Relaxed structures: amorphous Zn74Sn20Ga6 oxide

A learned potential made each cell by melting and quenching, and DFT then relaxed it at 0 K.

A cell of the glass, with its volume free (Ga2O54Sn9Zn33), relaxed in r2SCAN+rVV10:
98
Lattice="10.7418 0 0 0 10.7418 0 0 0 10.7418" pbc="T T T"
O 3.088 1.482 0.241
O 3.746 4.686 0.568
Zn 4.709 0.312 0.751
O 7.925 6.667 0.812
Zn 7.473 2.155 1.181
O 6.371 3.834 1.188
O 8.678 9.694 1.259
Ga 0.085 3.144 1.514
Sn 9.572 7.763 1.525
Zn 8.041 4.882 1.624
O 9.034 3.237 1.715
O 0.505 9.004 1.655
O 6.218 0.823 1.804
O 2.935 7.126 1.893
Zn 2.384 1.126 2.035
Zn 4.54 3.77 2.106
O 5.773 8.387 2.083
Zn 10.095 10.647 2.081
O 0.469 1.423 2.27
O 1.512 3.97 2.263
O 10.444 6.13 2.325
Zn 7.028 9.856 2.316
O 3.67 10.34 2.304
Zn 1.602 5.857 2.656
O 3.591 2.293 3.035
Sn 4.005 8.485 3.012
Zn 6.69 7.048 3.237
O 8.503 7.913 3.244
Zn 5.058 1.088 3.461
Zn 1.017 8.965 3.529
O 7.664 5.358 3.568
O 4.89 4.682 3.769
Zn 2.436 3.551 4.033
O 7.869 10.47 3.977
Zn 9.594 6.057 4.091
O 10.506 10.297 4.129
O 6.479 2.279 4.203
Zn 10.664 1.444 4.251
Ga 6.536 4.091 4.319
O 2.608 8.616 4.42
O 5.078 7.427 4.46
O 2.191 5.544 4.554
O 10.551 7.727 4.856
Sn 8.999 9.051 4.902
Zn 4.059 5.861 5.025
O 9.093 2.213 5.125
O 5.504 10.555 5.067
O 1.061 2.698 5.229
Sn 7.437 1.042 5.451
Zn 1.565 7.193 5.463
Zn 5.822 8.718 5.742
O 9.488 5.186 5.835
O 7.581 7.883 5.78
O 3.756 2.51 5.935
O 6.587 4.39 6.177
Zn 7.805 6.051 6.28
Zn 4.437 0.558 6.4
Sn 10.084 3.389 6.437
O 8.642 10.385 6.505
O 4.12 5.341 7.022
O 6.161 1.575 7.082
Sn 2.058 2.302 7.056
Sn 5.045 3.489 7.195
O 1.895 7.474 7.275
O 2.9 0.209 7.505
O 0.279 1.571 7.488
O 0.996 4.114 7.515
O 4.874 8.55 7.488
Zn 2.241 5.657 7.69
Zn 10.055 10.658 7.674
O 8.872 2.862 7.932
Zn 2.92 8.903 7.932
Zn 5.237 6.669 7.963
O 7.15 6.217 8.157
O 3.374 2.849 8.53
Zn 7.784 4.29 8.489
Zn 5.868 9.288 8.934
Zn 6.686 1.586 9.003
O 6.029 3.557 8.973
Zn 3.466 0.881 9.233
O 7.649 8.853 9.271
Zn 9.987 1.973 9.405
Zn 0.232 4.804 9.441
O 9.174 5.201 9.486
O 10.511 10.527 9.51
O 5.307 0.226 9.613
O 1.951 5.581 9.646
Sn 8.342 7.014 9.602
O 5.037 6.622 9.903
O 2.682 8.555 9.935
O 8.184 1.394 10.173
Zn 8.649 10.237 10.156
O 10.116 7.733 10.278
Zn 0.859 9.078 10.325
O 0.536 3.07 10.412
Zn 2.585 3.381 10.448
Zn 5.541 4.77 10.462
Sn 3.213 6.702 10.697

A cell of the glass, with its volume free (Ga4O54Sn8Zn32), relaxed in r2SCAN+rVV10:
98
Lattice="10.5378 0 0 0 10.5378 0 0 0 10.5378" pbc="T T T"
Zn 7.998 4.075 0.075
Zn 8.54 7.224 0.255
O 0.609 1.91 0.612
Ga 2.605 9.684 0.644
O 4.686 5.724 0.733
Zn 7.381 0.43 0.789
Zn 5.216 2.146 1.001
Zn 5.148 7.704 1.052
Zn 0.77 7.666 1.192
O 9.512 4.16 1.264
Zn 10.001 10.271 1.25
O 3.392 2.179 1.54
Zn 2.889 5.148 1.505
O 7.402 6.471 1.631
O 4.175 9.392 1.562
O 6.602 3.407 1.66
O 9.407 8.324 1.733
O 1.19 9.639 1.78
O 6.246 0.596 2.327
Sn 10.362 2.664 2.349
O 1.978 6.671 2.251
Sn 5.844 5.228 2.352
O 9.129 0.966 2.534
O 1.361 3.976 2.788
O 5.111 7.149 2.992
Ga 8.421 7.407 2.992
Zn 7.352 2.075 3.187
O 4.135 4.362 3.166
Sn 4.734 10.155 3.324
Zn 0.72 5.646 3.424
O 1.216 1.508 3.503
Sn 2.859 2.73 3.461
Zn 3.219 7.148 3.75
Zn 1.433 10.126 3.662
O 8.944 3.18 3.79
O 9.472 6.147 3.91
O 4.248 1.379 4.14
O 3.046 9.151 4.15
O 6.616 5.067 4.222
O 7.583 8.137 4.403
Zn 9.362 0.605 4.46
Ga 8.418 4.756 4.526
O 1.626 6.463 4.919
O 10.495 9.474 4.858
Zn 5.836 7.327 4.992
O 7.528 1.205 5.054
O 5.401 9.491 5.126
Zn 4.844 4.433 5.178
O 4.165 6.29 5.449
O 2.961 3.352 5.474
Zn 0.406 7.737 5.602
O 10.242 1.734 5.98
Zn 3.504 9.435 6.044
Ga 6.544 0.066 6.106
Zn 3.971 1.775 6.129
Zn 8.246 7.88 6.183
O 8.424 4.415 6.343
Zn 0.472 0.037 6.404
O 2.377 0.567 6.357
Zn 8.506 2.457 6.395
Sn 2.565 5.852 6.649
Zn 1.308 2.719 6.658
O 5.641 3.558 6.753
O 6.645 6.9 6.892
O 9.73 7.004 7.039
O 7.575 9.509 7.138
O 1.14 4.592 7.161
O 5.316 0.918 7.256
Zn 6.75 5.075 7.33
O 1.704 7.607 7.338
Zn 9.847 5.014 7.529
O 3.74 9.328 7.903
O 7.96 1.726 8.094
O 3.786 5.948 8.245
O 0.141 9.863 8.193
Zn 2.129 0.064 8.297
Zn 6.747 8.025 8.449
Sn 6.07 2.426 8.453
O 1.291 1.978 8.56
Zn 8.633 10.316 8.559
Sn 0.154 7.903 8.662
Zn 3.494 7.709 8.89
O 9.49 3.971 9.133
O 6.616 4.294 9.236
O 8.591 8.289 9.24
Zn 4.897 10.231 9.187
Zn 9.968 2.078 9.426
O 4.261 2.907 9.412
Zn 4.551 4.824 9.547
O 5.438 8.359 9.798
O 3.074 0.439 9.984
O 6.021 1.051 10.055
O 1.959 8.314 10.06
Sn 2.411 2.399 10.247
O 10.41 6.626 10.206
O 8.971 0.472 10.337
O 2.136 4.38 10.449
Zn 0.264 4.71 10.393

A cell of the glass, with its volume free (Ga2O54Sn9Zn33), relaxed in r2SCAN+rVV10:
98
Lattice="10.6194 0 0 0 10.6194 0 0 0 10.6194" pbc="T T T"
Zn 5.473 8.63 0.025
Zn 3.645 0.504 0.355
O 6.171 4.052 0.484
O 9.234 4.698 0.471
O 0.564 6.563 0.536
Zn 2.406 7.932 0.639
Zn 8.354 8.898 1.028
O 8.002 1.42 1.115
Zn 6.216 2.11 1.099
Zn 1.844 2.44 1.211
Zn 4.483 4.937 1.311
O 1.578 4.259 1.363
O 0.257 1.352 1.538
Zn 7.643 4.479 1.678
O 3.95 6.849 1.667
O 6.425 8.724 1.742
Sn 10.512 5.058 2.034
O 3.088 1.223 2.094
O 1.506 8.94 2.104
O 8.903 9.808 2.601
Sn 9.242 1.193 2.711
O 6.667 5.707 2.75
O 9.083 3.549 2.771
Zn 1.602 0.187 2.864
O 3.882 4.026 2.919
Sn 5.479 7.278 2.874
Zn 10.362 8.566 2.885
O 5.995 1.418 3.011
O 9.925 6.667 3.014
Zn 6.024 10.119 3.1
Zn 4.189 2.185 3.438
Zn 2.759 8.319 3.469
O 4.603 8.891 3.714
O 0.601 4.372 3.88
Ga 2.474 4.678 3.881
O 0.166 0.772 4.089
O 2.308 6.548 4.252
O 8.438 1.83 4.602
Zn 6.625 5.141 4.676
Zn 0.237 6.656 4.738
O 2.278 9.76 4.731
Sn 9.51 3.62 4.799
O 5.386 6.655 4.878
O 10.223 8.574 4.962
O 6.762 9.997 5.051
Sn 6.507 1.515 5.216
O 4.475 1.486 5.271
O 6.032 3.479 5.303
O 8.451 5.196 5.291
O 2.687 3.794 5.477
Zn 3.588 6.736 5.713
Zn 8.452 9.17 5.681
Sn 0.602 10.219 5.759
Zn 3.444 0.073 5.894
Zn 5.848 8.34 5.95
Zn 4.426 3.463 6.386
O 0.279 5.759 6.411
O 1.619 1.097 6.636
O 10.241 3.04 6.564
O 7.573 7.798 6.839
Zn 8.868 6.168 6.922
O 9.517 10.365 6.892
Sn 1.403 4.123 7.036
O 6.984 1.433 7.192
O 2.747 5.762 7.216
O 4.341 7.903 7.183
Zn 8.966 1.58 7.265
O 1.364 9.102 7.482
Zn 1.238 7.121 7.617
O 3.95 0.145 7.839
O 3.038 3.05 7.95
O 5.321 4.618 8.023
Ga 2.495 1.307 8.206
O 9.983 7.396 8.267
Zn 5.756 0.617 8.468
Zn 3.161 9.043 8.479
Zn 10.213 9.321 8.453
O 8.439 5.149 8.641
Sn 4.157 6.243 8.599
Zn 7.29 8.099 8.715
O 0.608 4.51 8.91
O 9.369 1.738 9.18
Zn 9.52 3.583 9.3
Zn 4.494 3.295 9.352
Zn 6.682 5.083 9.432
O 2.502 7.238 9.358
O 5.765 6.97 9.544
O 6.713 9.845 9.474
Sn 9.629 6.35 9.898
O 1.985 1.251 9.978
Zn 8.119 0.459 10.052
O 5.069 1.635 10.15
O 3.683 4.881 10.138
O 9.677 9.793 10.215
Zn 0.143 0.751 10.327
Zn 1.818 5.233 10.258
O 8.124 7.459 10.459
O 3.694 9.317 10.45

A cell of the glass, with its volume free (Ga2O53Sn9Zn32), relaxed in r2SCAN+rVV10:
96
Lattice="10.5378 0 0 0 10.5378 0 0 0 10.5378" pbc="T T T"
O 9.887 7.057 0.087
Sn 5.266 2.997 0.475
O 5.152 8.589 0.539
O 1.423 4.881 0.769
Zn 8.531 2.548 0.858
O 0.449 9.628 0.874
Zn 9.303 10.384 0.852
Zn 1.935 0.143 1.419
O 9.547 4.035 1.448
O 6.727 6.391 1.441
Sn 6.971 8.425 1.544
O 6.888 3.393 1.665
Zn 2.619 6.124 1.658
Zn 10.446 7.965 1.755
O 4.181 4.209 1.95
O 2.052 2.025 2.037
Zn 0.771 3.452 2.019
O 8.216 0.964 2.059
O 4.954 1.528 2.08
Zn 4.212 9.062 2.236
Zn 8.076 5.013 2.412
O 8.735 8.652 2.442
Zn 5.238 5.751 2.678
O 3.861 7.103 2.785
O 1.176 7.098 2.911
O 5.998 9.424 2.969
Sn 6.757 1.805 3.137
Sn 3.634 2.641 3.144
O 2.688 9.842 3.055
O 1.33 4.322 3.74
O 9.078 6.018 3.707
Zn 8.982 10.002 3.776
Ga 0.323 5.862 4.003
O 8.15 3.179 4.085
Zn 2.558 8.006 4.08
O 10.3 0.935 4.185
O 6.284 5.62 4.264
Zn 1.567 0.272 4.358
O 5.417 2.821 4.382
O 7.425 0.614 4.758
O 2.62 2.041 4.799
Zn 6.062 9.485 4.86
Zn 8.163 7.05 5.114
O 9.183 8.771 5.296
Sn 9.105 1.914 5.438
Zn 1.376 3.383 5.383
Sn 6.891 4.12 5.457
O 1.698 9.221 5.505
Zn 5.204 6.541 5.671
O 0.705 6.243 5.825
O 4.626 10.357 5.816
O 3.538 7.405 5.866
O 6.547 7.936 5.876
Zn 0.251 8.15 6.205
Zn 3.634 1.532 6.326
O 8.236 5.46 6.404
O 10.385 3.327 6.457
Zn 6.314 1.054 6.707
O 7.629 2.638 6.685
O 5.68 4.964 6.863
Sn 3.221 9.283 6.913
Zn 2.35 6.291 7.03
Zn 8.883 9.669 7.018
O 9.705 0.899 7.12
Zn 10.019 5.271 7.14
O 4.972 2.204 7.417
O 2.447 0.527 7.489
O 3.054 4.573 7.658
O 7.154 10.156 7.699
Zn 6.278 8.362 7.751
O 9.714 8.163 7.947
Ga 4.745 3.859 8.07
Zn 7.361 5.166 8.249
O 2.129 8.001 8.154
Sn 9.883 2.464 8.386
O 4.598 9.029 8.414
O 0.768 5.628 8.631
O 8.985 4.198 8.934
O 6.851 6.928 8.956
O 1.109 2.718 9.242
Zn 0.588 7.617 9.208
Zn 2.494 1.272 9.251
Zn 7.469 0.456 9.376
Sn 2.23 4.505 9.529
Zn 8.496 7.798 9.452
O 5.824 4.391 9.572
O 3.608 2.981 9.823
Zn 3.349 8.215 9.781
O 9.063 1.423 9.915
Zn 4.911 10.315 10.018
O 5.959 1.349 10.097
O 3.491 6.268 10.245
Zn 5.496 6.337 10.281
Zn 10.007 5.143 10.422
O 3.004 10.257 10.361
O 7.829 9.346 10.475

A cell of the glass, with its volume free (Ga4O57Sn9Zn33), relaxed in r2SCAN+rVV10:
103
Lattice="10.8296 0 0 0 10.8296 0 0 0 10.8296" pbc="T T T"
Zn 7.559 7.03 0.034
Zn 7.12 1.814 0.249
Zn 5.018 8.531 0.155
O 0.755 0.161 0.309
O 10.327 2.995 0.311
O 2.154 2.978 0.471
Zn 3.962 3.728 0.47
Zn 10.647 7.194 0.615
Zn 8.304 9.682 0.652
O 5.247 2.182 0.755
Ga 10.242 1.224 1.046
Sn 2.226 9.721 1.071
O 8.473 0.769 1.194
O 6.069 7.062 1.193
O 1.108 5.837 1.274
O 3.589 8.303 1.604
O 9.49 8.485 1.581
Sn 0.85 3.904 1.693
O 3.975 4.959 2.015
O 3.081 0.4 2.107
Zn 2.707 6.6 2.122
O 6.183 10.33 2.054
Zn 4.964 1.019 2.293
O 7.11 4.579 2.545
Sn 5.614 5.875 2.692
O 0.082 1.216 2.764
O 1.248 9.121 2.837
Zn 5.029 9.104 2.966
Zn 7.722 0.063 3.073
Ga 1.878 1.275 3.176
O 10.284 4.018 3.161
O 2.001 3.131 3.272
Zn 8.716 5.237 3.401
Sn 10.199 8.596 3.44
O 9.883 6.685 3.836
O 5.025 2.173 3.871
Zn 3.721 3.709 3.857
O 4.977 7.41 3.852
O 8.118 1.747 4.032
Zn 6.777 3.198 3.985
O 2.282 6.146 4.001
Zn 10.034 2.264 4.197
O 8.681 9.634 4.22
Zn 0.516 5.52 4.361
O 5.024 4.965 4.584
Zn 2.14 9.407 4.571
O 4.979 10.215 4.639
O 2.364 0.517 4.78
O 7.891 4.577 5.133
Sn 3.74 6.477 5.341
O 0.236 8.842 5.369
Sn 4.263 1.08 5.553
Zn 7.772 1.04 5.754
O 0.078 1.59 5.887
O 0.207 4.48 5.91
O 3.036 8.306 5.895
O 3.372 2.931 5.973
Zn 5.202 8.966 5.986
Zn 1.431 2.975 6.075
Zn 6.428 5.294 6.081
Zn 9.245 9.114 6.1
O 6.024 1.373 6.448
Zn 9.157 4.209 6.533
O 5.467 6.966 6.466
Zn 1.464 0.388 6.924
Zn 1.242 8.047 6.853
O 2.981 5.563 6.957
O 8.597 10.707 7.038
O 3.393 0.247 7.163
O 8.315 2.547 7.183
O 5.779 4.18 7.523
Zn 9.792 1.425 7.56
O 8.523 8.114 7.583
Zn 0.809 5.07 7.728
O 5.814 9.247 7.806
Sn 3.721 3.901 7.877
Sn 6.544 2.346 8.147
O 1.454 9.542 8.118
O 1.763 3.43 8.188
O 9.68 4.823 8.281
O 0.696 6.883 8.29
Ga 5.559 7.417 8.276
Zn 3.564 9.716 8.466
Zn 9.371 6.737 8.568
Sn 7.658 9.749 8.598
O 0.398 1.017 8.682
O 4.578 2.254 8.764
O 6.825 6.424 9.091
O 4.015 7.834 9.231
O 6.88 0.723 9.339
Zn 2.203 7.313 9.383
Ga 0.321 10.057 9.511
Zn 5.991 4.821 9.615
Zn 1.195 2.41 9.743
O 4.073 4.831 9.693
O 9.354 9.816 9.743
O 7.318 3.406 9.893
Zn 9.107 4.245 10.037
Zn 4.492 1.029 10.198
O 6.902 8.917 10.343
O 3.673 10.195 10.418
O 9.244 6.205 10.56
O 1.184 8.448 10.654
